Relaxed structures: P63cm GdInO3(10-10) on P42/mnm TiO2(110)

1 cell of GdInO3(10-10) on 4 of TiO2(110), with [1-210] along [1-10]; the film is strained by +2.6% and −3.8% in the plane and +1.0% along its normal. The learned potential PET-MAD placed the film on the substrate, for up to three pairs of terminations. DFT then relaxed up to 6 Å on each side of the interface, with the rest of the substrate held and the rest of the film rigid, and the same atoms of each slab alone.

The strained slab of P63cm GdInO3(10-10) alone (24 Gd, 24 In and 72 O atoms), relaxed in r2SCAN+rVV10:
120
Lattice="0 6.4877 0 -11.8296 0 0 0 0 33.6" pbc="T T F"
O -11.25 1.075 6.565
O -5.334 5.407 6.566
O -3.401 1.323 6.837
In -1.407 1.3 6.826
O -6.923 3.108 6.756
O -1.012 3.374 6.758
O -9.315 5.158 6.837
In -7.32 5.181 6.826
Gd -10.538 3.234 6.893
Gd -4.62 3.249 6.895
O -9.397 2.08 8.4
O -3.483 4.403 8.405
Gd -4.528 0.001 8.461
In -7.337 2.102 8.532
In -1.423 4.379 8.535
Gd -10.443 6.483 8.459
O -1.126 0.001 8.559
O -7.042 6.48 8.56
O -5.257 2.211 8.741
O -11.174 4.274 8.738
O -3.422 0.901 10.383
In -1.393 1.089 10.397
O -11.176 1.247 10.366
Gd -10.033 3.241 10.417
O -7.65 3.226 10.374
Gd -4.122 3.244 10.422
O -1.742 3.251 10.375
O -5.263 5.237 10.367
In -7.308 5.39 10.398
O -9.338 5.582 10.386
O -5.258 2.226 12.079
O -11.177 4.227 12.078
Gd -10.452 0 12.229
O -6.998 0.007 12.229
Gd -4.536 0.004 12.229
In -7.312 2.153 12.226
In -1.398 4.316 12.229
O -1.086 6.466 12.226
O -9.353 2.089 12.389
O -3.436 4.439 12.387
O -3.436 1.195 13.913
O -9.354 5.332 13.914
In -1.398 1.073 14.069
Gd -10.452 3.244 14.071
Gd -4.537 3.247 14.072
O -1.083 3.221 14.073
O -6.998 3.251 14.07
In -7.312 5.397 14.073
O -11.177 0.982 14.22
O -5.258 5.471 14.223
Gd -10.049 0.004 15.914
O -7.677 0.018 15.915
Gd -4.136 0.007 15.915
O -5.264 1.971 15.915
In -7.314 2.156 15.914
O -9.349 2.363 15.916
O -3.441 4.164 15.914
In -1.398 4.318 15.914
O -11.171 4.482 15.915
O -1.764 6.476 15.914
O -11.177 0.983 17.608
O -5.258 5.469 17.608
In -1.398 1.072 17.758
Gd -10.452 3.244 17.758
Gd -4.536 3.247 17.759
O -1.086 3.222 17.756
O -6.998 3.251 17.759
In -7.312 5.396 17.756
O -3.436 1.195 17.917
O -9.353 5.333 17.918
O -9.354 2.088 19.443
O -3.436 4.439 19.443
Gd -10.452 0 19.6
O -6.998 0.007 19.6
Gd -4.537 0.003 19.602
In -7.312 2.153 19.603
In -1.398 4.316 19.599
O -1.083 6.465 19.602
O -5.258 2.227 19.752
O -11.177 4.226 19.75
O -3.441 0.92 21.444
In -1.398 1.074 21.443
O -11.171 1.239 21.444
Gd -10.049 3.248 21.444
O -1.764 3.232 21.444
O -7.677 3.261 21.445
Gd -4.136 3.251 21.445
O -5.264 5.215 21.445
In -7.314 5.4 21.444
O -9.349 5.607 21.446
O -5.258 2.243 23.116
O -11.172 4.25 23.112
Gd -4.548 0.007 23.22
Gd -10.463 6.485 23.225
O -6.998 0.001 23.273
O -1.089 0.002 23.279
In -7.304 2.148 23.251
In -1.389 4.341 23.25
O -9.343 2.077 23.426
O -3.427 4.42 23.423
O -3.451 1.209 24.887
O -9.365 5.281 24.889
In -1.381 1.157 25.097
O -6.952 3.237 25.084
O -1.037 3.256 25.084
In -7.294 5.335 25.093
O -11.144 1.007 25.199
Gd -10.434 3.231 25.167
Gd -4.52 3.26 25.168
O -5.227 5.486 25.195
Gd -4.045 0.038 26.68
Gd -9.956 6.454 26.68
In -7.29 1.898 26.77
O -9.277 2.181 26.842
O -3.362 4.31 26.843
In -1.375 4.596 26.773
O -1.811 0.178 26.884
O -7.721 6.315 26.882
O -5.294 1.844 26.95
O -11.209 4.652 26.953

The interface (24 Gd, 24 In, 168 O and 48 Ti atoms), relaxed in r2SCAN+rVV10:
264
Lattice="0 6.4877 0 -11.8296 0 0 0 0 56" pbc="T T F"
O -11.819 6.484 7.592
O -8.862 6.484 7.592
O -5.905 6.484 7.592
O -2.947 6.484 7.592
Ti -10.333 0.003 8.653
Ti -7.375 0.003 8.653
Ti -4.418 0.003 8.653
Ti -1.461 0.003 8.653
O -10.346 2.026 8.719
O -7.389 2.026 8.719
O -4.431 2.026 8.719
O -1.474 2.026 8.719
O -10.345 4.46 8.725
O -7.387 4.46 8.725
O -4.43 4.46 8.725
O -1.473 4.46 8.725
Ti -11.826 3.245 9.047
Ti -8.869 3.245 9.047
Ti -5.911 3.245 9.047
Ti -2.954 3.245 9.047
O -8.872 0.003 10.13
O -5.915 0.003 10.13
O -2.957 0.003 10.13
O 0 0.003 10.13
O -8.872 3.242 10.844
O -5.915 3.242 10.844
O -2.957 3.242 10.844
O 0 3.242 10.844
Ti -11.818 6.487 11.982
Ti -8.861 6.487 11.982
Ti -5.903 6.487 11.982
Ti -2.946 6.487 11.982
O -10.351 1.298 12.091
O -7.394 1.298 12.091
O -4.436 1.298 12.091
O -1.479 1.298 12.091
O -10.352 5.187 12.091
O -7.394 5.187 12.091
O -4.437 5.187 12.091
O -1.48 5.187 12.091
Ti -10.351 3.243 12.202
Ti -7.394 3.243 12.202
Ti -4.437 3.243 12.202
Ti -1.479 3.243 12.202
O -8.872 3.244 13.378
O -5.915 3.244 13.378
O -2.957 3.244 13.378
O 0 3.244 13.378
O -8.872 0 14.082
O -5.915 0 14.082
O -2.957 0 14.082
O 0 0 14.082
Ti -10.351 0 15.352
Ti -7.394 0 15.352
Ti -4.436 0 15.352
Ti -1.479 0 15.352
O -10.351 1.974 15.352
O -7.394 1.974 15.352
O -4.436 1.974 15.352
O -1.479 1.974 15.352
Ti -8.872 3.244 15.352
Ti -5.915 3.244 15.352
Ti -2.957 3.244 15.352
Ti 0 3.244 15.352
O -10.351 4.514 15.352
O -7.394 4.514 15.352
O -4.436 4.514 15.352
O -1.479 4.514 15.352
O -8.872 0 16.622
O -5.915 0 16.622
O -2.957 0 16.622
O 0 0 16.622
O -8.872 3.244 17.326
O -5.915 3.244 17.326
O -2.957 3.244 17.326
O 0 3.244 17.326
Ti -8.872 0 18.596
Ti -5.915 0 18.596
Ti -2.957 0 18.596
Ti 0 0 18.596
O -10.351 1.27 18.596
O -7.394 1.27 18.596
O -4.436 1.27 18.596
O -1.479 1.27 18.596
Ti -10.351 3.244 18.596
Ti -7.394 3.244 18.596
Ti -4.436 3.244 18.596
Ti -1.479 3.244 18.596
O -10.351 5.218 18.596
O -7.394 5.218 18.596
O -4.436 5.218 18.596
O -1.479 5.218 18.596
O -8.872 3.244 19.866
O -5.915 3.244 19.866
O -2.957 3.244 19.866
O 0 3.244 19.866
O -8.872 0 20.57
O -5.915 0 20.57
O -2.957 0 20.57
O 0 0 20.57
Ti -7.364 0.005 21.722
Ti -10.389 6.454 21.737
O -10.357 1.958 21.818
O -4.441 1.968 21.844
O -10.353 4.53 21.832
O -7.403 4.53 21.844
O -4.436 4.524 21.809
Ti -4.357 0.026 21.865
O -7.385 1.953 21.855
O -1.476 1.967 21.86
Ti -11.826 3.211 21.883
Ti -8.879 3.224 21.904
Ti -5.907 3.274 21.879
Ti -2.965 3.261 21.885
O -1.464 4.527 21.855
Ti -1.551 6.475 21.885
O -11.811 0.025 23.147
O -8.902 0.013 23.12
O -5.911 6.445 23.105
O -2.965 6.476 23.097
O -11.789 3.248 23.817
O -8.917 3.216 23.784
O -5.868 3.292 23.795
O -2.992 3.289 23.796
Ti -8.866 0 24.911
Ti -5.922 6.428 24.908
Ti -0.041 0.08 24.968
Ti -7.396 3.203 25.041
Ti -1.507 3.342 25.032
O -7.386 1.219 25.132
O -7.421 5.244 25.138
O -4.501 1.234 25.187
O -1.47 1.284 25.191
O -1.459 5.293 25.237
Ti -4.476 3.202 25.278
Ti -10.39 3.304 25.31
O -10.36 5.281 25.276
O -10.346 1.244 25.378
O -4.499 5.235 25.373
Ti -2.972 0.072 25.569
O -5.986 3.135 26.333
O -2.9 3.204 26.324
O -8.793 3.296 26.266
O -0.083 3.296 26.344
O -3.059 0.086 27.307
O -0.394 0.791 28.091
O -8.23 0.877 28.222
O -6.417 5.144 28.171
In -10.223 0.981 28.318
Gd -1.443 2.805 28.275
Gd -7.653 3.216 28.336
In -4.446 5.325 28.276
O -10.002 3.001 28.598
O -3.44 3.737 28.968
O -0.591 4.063 29.947
O -6.367 2.286 29.966
Gd -7.101 6.428 29.97
O -4.667 0.012 30.073
O -2.254 1.725 30.095
In -4.312 2.151 30.061
O -8.24 4.458 30.146
In -10.321 4.232 30.162
O -10.583 6.339 30.182
Gd -1.087 6.35 30.156
O -8.183 0.956 31.752
O -2.288 5.369 31.791
In -10.223 1 31.945
Gd -1.596 3.142 31.904
Gd -7.448 3.174 31.911
O -4.029 3.155 31.939
In -4.336 5.329 31.874
O -0.447 1.06 32.043
O -10.003 3.131 31.955
O -6.356 5.236 32.052
O -6.373 1.997 33.594
O -0.455 4.348 33.593
In -10.246 4.225 33.75
In -4.331 2.062 33.753
O -9.932 6.374 33.753
Gd -7.471 6.396 33.751
O -4.017 6.404 33.751
Gd -1.555 6.4 33.753
O -2.277 2.135 33.903
O -8.196 4.135 33.901
O -0.46 0.829 35.595
In -10.246 0.983 35.594
O -8.19 1.147 35.595
O -10.612 3.141 35.594
Gd -7.068 3.157 35.595
O -4.696 3.17 35.596
Gd -1.155 3.16 35.596
O -2.283 5.123 35.596
In -4.333 5.309 35.595
O -6.368 5.516 35.597
O -2.277 2.134 37.289
O -8.196 4.136 37.288
In -4.331 2.061 37.437
In -10.246 4.225 37.439
O -9.934 6.374 37.437
Gd -7.471 6.396 37.439
O -4.017 6.404 37.44
Gd -1.555 6.4 37.439
O -6.372 1.998 37.599
O -0.455 4.347 37.597
O -0.455 1.104 39.123
O -6.373 5.241 39.124
In -10.246 0.981 39.28
O -9.932 3.13 39.283
Gd -7.471 3.153 39.281
O -4.017 3.16 39.281
Gd -1.555 3.156 39.283
In -4.331 5.306 39.283
O -8.196 0.891 39.431
O -2.277 5.379 39.433
O -2.283 1.879 41.125
In -4.333 2.065 41.124
O -6.368 2.272 41.127
O -0.46 4.072 41.125
In -10.246 4.227 41.124
O -8.19 4.391 41.125
O -10.612 6.385 41.124
Gd -7.068 6.401 41.124
O -4.696 6.414 41.125
Gd -1.155 6.404 41.125
O -8.196 0.892 42.818
O -2.277 5.378 42.818
In -10.246 0.981 42.968
O -9.934 3.13 42.966
Gd -7.471 3.152 42.968
O -4.017 3.16 42.969
Gd -1.555 3.156 42.969
In -4.331 5.305 42.966
O -0.455 1.103 43.127
O -6.372 5.242 43.128
O -6.37 1.982 44.613
O -0.452 4.324 44.615
Gd -7.472 6.402 44.741
Gd -1.554 6.392 44.738
In -4.338 2.053 44.776
In -10.251 4.242 44.775
O -9.951 6.389 44.804
O -4.028 6.397 44.797
O -8.199 4.159 44.947
O -2.286 2.145 44.952
O -8.177 1.216 46.522
O -2.261 5.092 46.518
O -0.489 0.817 46.601
In -10.26 1.052 46.62
O -10.626 3.153 46.609
O -4.713 3.152 46.605
In -4.344 5.25 46.615
O -6.402 5.489 46.603
Gd -1.167 3.135 46.695
Gd -7.081 3.173 46.695
Gd -1.629 6.325 48.209
Gd -7.541 6.468 48.212
In -4.302 1.806 48.293
O -2.305 2.057 48.339
O -8.218 4.249 48.34
In -10.216 4.499 48.296
O -9.807 0.083 48.41
O -3.895 6.222 48.406
O -6.29 1.765 48.53
O -0.376 4.544 48.53

The strained slab of P63cm GdInO3(10-10) alone (24 Gd, 24 In and 72 O atoms), relaxed in r2SCAN+rVV10:
120
Lattice="0 6.4877 0 -11.8296 0 0 0 0 33.6" pbc="T T F"
O -0.36 1.283 6.565
O -6.274 5.067 6.563
O -8.21 1.002 6.74
O -3.907 3.034 6.723
O -9.823 3.314 6.719
O -2.294 5.348 6.741
In -10.205 1.243 6.8
In -4.289 5.105 6.8
Gd -1.61 3.107 6.854
Gd -7.525 3.242 6.851
Gd -7.069 6.435 8.412
Gd -1.155 6.401 8.415
In -4.337 2.041 8.506
O -6.394 2.27 8.498
O -0.481 4.079 8.502
In -10.254 4.307 8.502
O -10.594 6.418 8.518
O -4.679 6.417 8.518
O -2.257 1.887 8.579
O -8.174 4.464 8.573
O -8.201 0.936 10.182
O -2.288 5.412 10.18
O -9.959 3.179 10.337
O -4.037 3.163 10.344
In -10.246 1.016 10.361
Gd -7.463 3.177 10.382
Gd -1.545 3.173 10.389
In -4.332 5.324 10.359
O -0.442 1.101 10.513
O -6.359 5.249 10.512
O -6.369 2.019 12.034
O -0.451 4.37 12.033
In -4.327 2.084 12.193
In -10.242 4.248 12.19
O -9.928 6.396 12.193
Gd -7.467 6.419 12.191
O -4.013 6.426 12.191
Gd -1.552 6.422 12.193
O -2.273 2.158 12.343
O -8.192 4.157 12.341
O -0.456 0.851 14.035
In -10.243 1.006 14.034
O -8.186 1.17 14.035
O -10.608 3.163 14.034
Gd -7.064 3.179 14.034
O -4.692 3.193 14.035
Gd -1.151 3.182 14.035
O -2.28 5.146 14.036
In -4.329 5.331 14.034
O -6.364 5.538 14.037
O -2.273 2.157 15.729
O -8.192 4.158 15.728
In -4.327 2.084 15.876
In -10.243 4.247 15.878
O -9.931 6.397 15.876
Gd -7.467 6.419 15.879
O -4.013 6.426 15.879
Gd -1.551 6.423 15.879
O -6.368 2.021 16.038
O -0.451 4.37 16.037
O -0.451 1.127 17.563
O -6.369 5.263 17.564
In -10.242 1.004 17.719
O -9.928 3.153 17.723
Gd -7.467 3.175 17.72
O -4.013 3.182 17.72
Gd -1.552 3.178 17.722
In -4.327 5.328 17.723
O -8.192 0.913 17.87
O -2.273 5.402 17.872
O -2.28 1.902 19.565
In -4.329 2.087 19.564
O -6.364 2.295 19.566
O -0.456 4.095 19.564
In -10.243 4.249 19.564
O -8.186 4.414 19.564
O -10.608 6.407 19.564
Gd -7.064 6.423 19.564
O -4.692 6.437 19.565
Gd -1.151 6.426 19.565
O -8.192 0.914 21.258
O -2.273 5.401 21.258
In -10.243 1.003 21.408
O -9.931 3.153 21.406
Gd -7.467 3.175 21.408
O -4.013 3.182 21.409
Gd -1.551 3.179 21.408
In -4.327 5.328 21.406
O -0.451 1.126 21.567
O -6.368 5.264 21.568
O -6.366 2.005 23.052
O -0.448 4.346 23.055
In -4.334 2.075 23.216
In -10.247 4.264 23.215
O -9.948 6.412 23.244
Gd -7.468 6.425 23.181
O -4.024 6.419 23.237
Gd -1.55 6.414 23.177
O -2.282 2.167 23.392
O -8.195 4.182 23.386
O -0.485 0.839 25.041
O -8.173 1.239 24.962
O -10.622 3.175 25.049
O -4.709 3.175 25.045
O -2.257 5.114 24.958
O -6.398 5.511 25.043
In -10.256 1.075 25.06
Gd -7.077 3.195 25.135
Gd -1.163 3.158 25.134
In -4.34 5.273 25.055
Gd -1.625 6.348 26.649
Gd -7.537 0.003 26.652
In -4.298 1.829 26.733
In -10.212 4.522 26.736
O -9.804 0.105 26.849
O -2.301 2.08 26.778
O -8.214 4.271 26.78
O -3.891 6.245 26.846
O -6.287 1.787 26.97
O -0.372 4.567 26.97

The interface (24 Gd, 24 In, 168 O and 48 Ti atoms), relaxed in r2SCAN+rVV10:
264
Lattice="0 6.4877 0 -11.8296 0 0 0 0 56" pbc="T T F"
O -11.819 6.484 7.482
O -8.862 6.484 7.482
O -5.905 6.484 7.482
O -2.947 6.484 7.482
Ti -10.333 0.003 8.543
Ti -7.375 0.003 8.543
Ti -4.418 0.003 8.543
Ti -1.461 0.003 8.543
O -10.346 2.026 8.61
O -7.389 2.026 8.61
O -4.431 2.026 8.61
O -1.474 2.026 8.61
O -10.345 4.46 8.615
O -7.387 4.46 8.615
O -4.43 4.46 8.615
O -1.473 4.46 8.615
Ti -11.826 3.245 8.937
Ti -8.869 3.245 8.937
Ti -5.911 3.245 8.937
Ti -2.954 3.245 8.937
O -8.872 0.003 10.02
O -5.915 0.003 10.02
O -2.957 0.003 10.02
O 0 0.003 10.02
O -8.872 3.242 10.734
O -5.915 3.242 10.734
O -2.957 3.242 10.734
O 0 3.242 10.734
Ti -11.818 6.487 11.872
Ti -8.861 6.487 11.872
Ti -5.903 6.487 11.872
Ti -2.946 6.487 11.872
O -10.351 1.298 11.981
O -7.394 1.298 11.981
O -4.436 1.298 11.981
O -1.479 1.298 11.981
O -10.352 5.187 11.981
O -7.394 5.187 11.981
O -4.437 5.187 11.981
O -1.48 5.187 11.981
Ti -10.351 3.243 12.093
Ti -7.394 3.243 12.093
Ti -4.437 3.243 12.093
Ti -1.479 3.243 12.093
O -8.872 3.244 13.268
O -5.915 3.244 13.268
O -2.957 3.244 13.268
O 0 3.244 13.268
O -8.872 0 13.973
O -5.915 0 13.973
O -2.957 0 13.973
O 0 0 13.973
Ti -10.351 0 15.242
Ti -7.394 0 15.242
Ti -4.436 0 15.242
Ti -1.479 0 15.242
O -10.351 1.974 15.242
O -7.394 1.974 15.242
O -4.436 1.974 15.242
O -1.479 1.974 15.242
Ti -8.872 3.244 15.242
Ti -5.915 3.244 15.242
Ti -2.957 3.244 15.242
Ti 0 3.244 15.242
O -10.351 4.514 15.242
O -7.394 4.514 15.242
O -4.436 4.514 15.242
O -1.479 4.514 15.242
O -8.872 0 16.512
O -5.915 0 16.512
O -2.957 0 16.512
O 0 0 16.512
O -8.872 3.244 17.216
O -5.915 3.244 17.216
O -2.957 3.244 17.216
O 0 3.244 17.216
Ti -8.872 0 18.486
Ti -5.915 0 18.486
Ti -2.957 0 18.486
Ti 0 0 18.486
O -10.351 1.27 18.486
O -7.394 1.27 18.486
O -4.436 1.27 18.486
O -1.479 1.27 18.486
Ti -10.351 3.244 18.486
Ti -7.394 3.244 18.486
Ti -4.436 3.244 18.486
Ti -1.479 3.244 18.486
O -10.351 5.218 18.486
O -7.394 5.218 18.486
O -4.436 5.218 18.486
O -1.479 5.218 18.486
O -8.872 3.244 19.756
O -5.915 3.244 19.756
O -2.957 3.244 19.756
O 0 3.244 19.756
O -8.872 0 20.46
O -5.915 0 20.46
O -2.957 0 20.46
O 0 0 20.46
Ti -10.381 0.025 21.611
Ti -7.356 6.47 21.622
O -10.353 1.957 21.744
O -7.383 1.961 21.711
O -4.433 1.968 21.749
O -1.467 1.969 21.735
O -10.338 4.534 21.741
O -7.385 4.534 21.728
O -4.444 4.526 21.746
O -1.47 4.525 21.708
Ti -1.556 0.02 21.757
Ti -8.857 3.245 21.803
Ti -5.91 3.214 21.772
Ti -2.94 3.246 21.778
Ti -11.827 3.28 21.778
Ti -4.357 6.466 21.768
O -8.834 0.023 23.018
O -5.922 0.025 23.026
O -11.826 6.461 22.998
O -2.945 6.478 22.984
O -8.82 3.22 23.682
O -5.937 3.243 23.713
O -2.908 3.283 23.689
O -0.025 3.28 23.701
Ti -8.853 0.02 24.809
Ti -5.85 0.057 24.835
Ti -11.802 6.455 24.798
Ti -4.378 3.307 24.93
O -10.337 1.23 25.047
Ti -10.316 3.229 24.963
O -10.303 5.257 25.045
O -1.396 1.238 25.116
O -4.423 1.272 25.101
O -4.437 5.286 25.138
Ti -1.401 3.213 25.186
Ti -7.313 3.304 25.206
O -7.36 5.282 25.158
O -7.361 1.242 25.277
O -1.384 5.244 25.267
Ti -2.922 0.053 25.495
O -2.99 3.218 26.213
O -8.912 3.291 26.175
O -5.803 3.297 26.249
O -11.73 3.178 26.251
O -2.824 0.039 27.231
O -5.384 0.973 28.125
O -9.369 0.963 28.178
Gd -4.363 2.971 28.213
O -11.186 5.239 28.161
In -1.333 5.406 28.201
In -7.388 1.138 28.274
Gd -9.979 3.298 28.293
O -7.668 3.163 28.531
O -2.302 3.762 28.801
O -11.299 2.317 29.818
O -5.233 4.273 29.783
Gd -10.514 0.067 29.931
O -1.216 0.102 29.992
In -1.53 2.248 30.015
In -7.351 4.385 30.103
O -7.08 6.484 30.139
Gd -4.691 6.485 30.117
O -3.592 1.944 30.157
O -9.431 4.491 30.222
O -9.444 1.266 31.698
O -3.522 5.35 31.746
In -1.486 5.465 31.829
In -7.424 1.159 31.897
Gd -10.57 3.308 31.86
O -7.009 3.282 31.894
Gd -4.566 3.272 31.864
O -1.218 3.295 31.878
O -5.365 1.033 32.023
O -11.284 5.55 31.995
Gd -10.134 0.048 33.709
O -7.762 0.029 33.707
Gd -4.218 0.045 33.708
O -1.845 0.058 33.709
O -11.263 2.011 33.709
In -1.483 2.197 33.708
O -3.518 2.404 33.71
O -9.439 4.204 33.708
In -7.396 4.359 33.707
O -5.34 4.523 33.708
O -5.346 1.024 35.401
O -11.257 5.51 35.402
O -7.084 3.262 35.55
In -1.481 5.437 35.55
In -7.396 1.113 35.552
Gd -10.534 3.288 35.552
Gd -4.621 3.284 35.552
O -1.167 3.292 35.553
O -9.434 1.235 35.71
O -3.522 5.374 35.712
O -3.523 2.129 37.237
O -9.434 4.48 37.236
Gd -10.535 0.044 37.396
O -7.082 0.018 37.396
Gd -4.621 0.041 37.394
O -1.167 0.048 37.394
In -1.481 2.194 37.396
In -7.396 4.357 37.393
O -11.257 2.267 37.546
O -5.346 4.266 37.544
O -9.439 0.96 39.238
In -7.396 1.115 39.237
O -5.34 1.279 39.238
Gd -10.134 3.292 39.238
O -7.762 3.273 39.237
Gd -4.218 3.289 39.237
O -1.845 3.302 39.238
O -11.263 5.255 39.239
In -1.483 5.441 39.237
O -3.518 5.648 39.24
O -11.257 2.266 40.931
O -5.346 4.267 40.931
Gd -10.534 0.044 41.082
O -7.084 0.018 41.079
Gd -4.621 0.04 41.081
O -1.167 0.048 41.082
In -1.481 2.193 41.079
In -7.396 4.356 41.081
O -3.522 2.13 41.241
O -9.434 4.479 41.24
O -9.434 1.236 42.766
O -3.523 5.373 42.767
In -7.396 1.113 42.922
Gd -10.535 3.288 42.925
O -7.082 3.262 42.926
Gd -4.621 3.284 42.923
O -1.167 3.292 42.923
In -1.481 5.438 42.926
O -5.346 1.023 43.073
O -11.257 5.511 43.075
Gd -10.123 0.045 44.7
Gd -4.205 0.035 44.702
In -1.483 2.18 44.728
O -3.517 2.388 44.74
O -9.431 4.178 44.743
In -7.397 4.38 44.727
O -7.766 0.036 44.758
O -1.844 0.037 44.759
O -11.259 2.028 44.754
O -5.343 4.537 44.754
O -5.344 1.075 46.348
O -11.257 5.492 46.346
In -7.424 1.186 46.581
Gd -10.539 3.286 46.638
O -7.11 3.286 46.552
Gd -4.625 3.28 46.639
O -1.194 3.279 46.551
In -1.509 5.377 46.583
O -9.485 1.217 46.695
O -3.571 5.348 46.696
Gd -10.637 0.048 48.162
Gd -4.722 0.03 48.162
O -3.495 1.924 48.247
O -9.41 4.642 48.25
In -1.497 1.946 48.257
In -7.412 4.618 48.26
O -6.993 0.206 48.366
O -1.079 6.357 48.37
O -11.338 2.175 48.503
O -5.422 4.389 48.505

The strained slab of P63cm GdInO3(10-10) alone (24 Gd, 24 In and 72 O atoms), relaxed in r2SCAN+rVV10:
120
Lattice="0 6.4877 0 -11.8296 0 0 0 0 33.6" pbc="T T F"
O -5.181 1.453 6.576
O -11.094 5.204 6.578
O -9.157 1.122 6.677
O -1.663 3.187 6.687
O -7.581 3.47 6.686
O -3.242 5.533 6.673
In -7.173 1.399 6.762
Gd -3.933 3.293 6.819
Gd -9.85 3.362 6.822
In -1.257 5.258 6.762
O -11.024 2.331 8.35
O -5.11 4.324 8.345
Gd -10.314 0.096 8.382
Gd -4.398 0.071 8.378
O -6.848 0.092 8.48
O -0.934 0.075 8.48
In -1.26 2.184 8.469
In -7.176 4.471 8.468
O -3.328 2.131 8.647
O -9.245 4.522 8.652
O -9.214 1.253 10.145
O -3.3 5.405 10.143
In -7.183 1.175 10.322
Gd -10.332 3.33 10.348
O -6.893 3.338 10.301
Gd -4.415 3.326 10.342
O -0.975 3.314 10.306
In -1.269 5.478 10.322
O -5.141 1.09 10.458
O -11.058 5.567 10.457
Gd -9.923 0.089 12.157
O -7.55 0.07 12.155
Gd -4.006 0.086 12.156
O -1.633 0.099 12.157
O -11.051 2.052 12.157
In -1.271 2.238 12.156
O -3.306 2.445 12.158
O -9.227 4.245 12.156
In -7.184 4.4 12.155
O -5.128 4.564 12.156
O -5.134 1.065 13.85
O -11.045 5.551 13.85
In -7.184 1.154 14
Gd -10.322 3.329 14
O -6.872 3.303 13.998
Gd -4.409 3.325 14
O -0.955 3.333 14.001
In -1.269 5.478 13.998
O -9.222 1.276 14.158
O -3.31 5.415 14.16
O -3.311 2.17 15.685
O -9.222 4.521 15.684
Gd -10.323 0.085 15.844
O -6.87 0.059 15.844
Gd -4.409 0.082 15.842
O -0.955 0.089 15.842
In -1.269 2.235 15.844
In -7.184 4.398 15.841
O -11.045 2.308 15.994
O -5.134 4.308 15.992
O -9.227 1.002 17.686
In -7.184 1.156 17.685
O -5.128 1.32 17.686
Gd -9.923 3.333 17.687
O -7.55 3.314 17.685
Gd -4.006 3.33 17.686
O -1.633 3.343 17.686
O -11.051 5.296 17.687
In -1.271 5.482 17.686
O -3.306 5.689 17.688
O -11.045 2.307 19.38
O -5.134 4.308 19.379
Gd -10.322 0.085 19.53
O -6.872 0.06 19.527
Gd -4.409 0.082 19.53
O -0.955 0.089 19.53
In -1.269 2.234 19.527
In -7.184 4.398 19.529
O -3.31 2.171 19.69
O -9.222 4.52 19.688
O -9.222 1.277 21.214
O -3.311 5.414 21.215
In -7.184 1.154 21.371
Gd -10.323 3.329 21.373
O -6.87 3.303 21.374
Gd -4.409 3.325 21.372
O -0.955 3.333 21.372
In -1.269 5.479 21.374
O -5.134 1.064 21.521
O -11.045 5.552 21.524
Gd -9.912 0.086 23.148
O -7.554 0.077 23.206
Gd -3.993 0.077 23.151
O -1.633 0.078 23.207
O -11.048 2.069 23.202
In -1.271 2.221 23.176
O -3.305 2.429 23.189
O -9.22 4.219 23.191
In -7.185 4.421 23.176
O -5.131 4.578 23.202
O -5.132 1.117 24.796
O -11.046 5.533 24.794
In -7.212 1.227 25.029
O -6.898 3.327 25.001
O -0.982 3.32 25
In -1.297 5.418 25.031
O -9.274 1.259 25.143
Gd -10.327 3.327 25.086
Gd -4.413 3.322 25.087
O -3.359 5.389 25.144
Gd -10.425 0.089 26.61
Gd -4.51 0.071 26.61
O -3.283 1.965 26.695
In -1.285 1.987 26.705
O -9.199 4.683 26.698
In -7.2 4.659 26.708
O -6.781 0.247 26.815
O -0.867 6.398 26.819
O -11.126 2.216 26.951
O -5.21 4.431 26.953
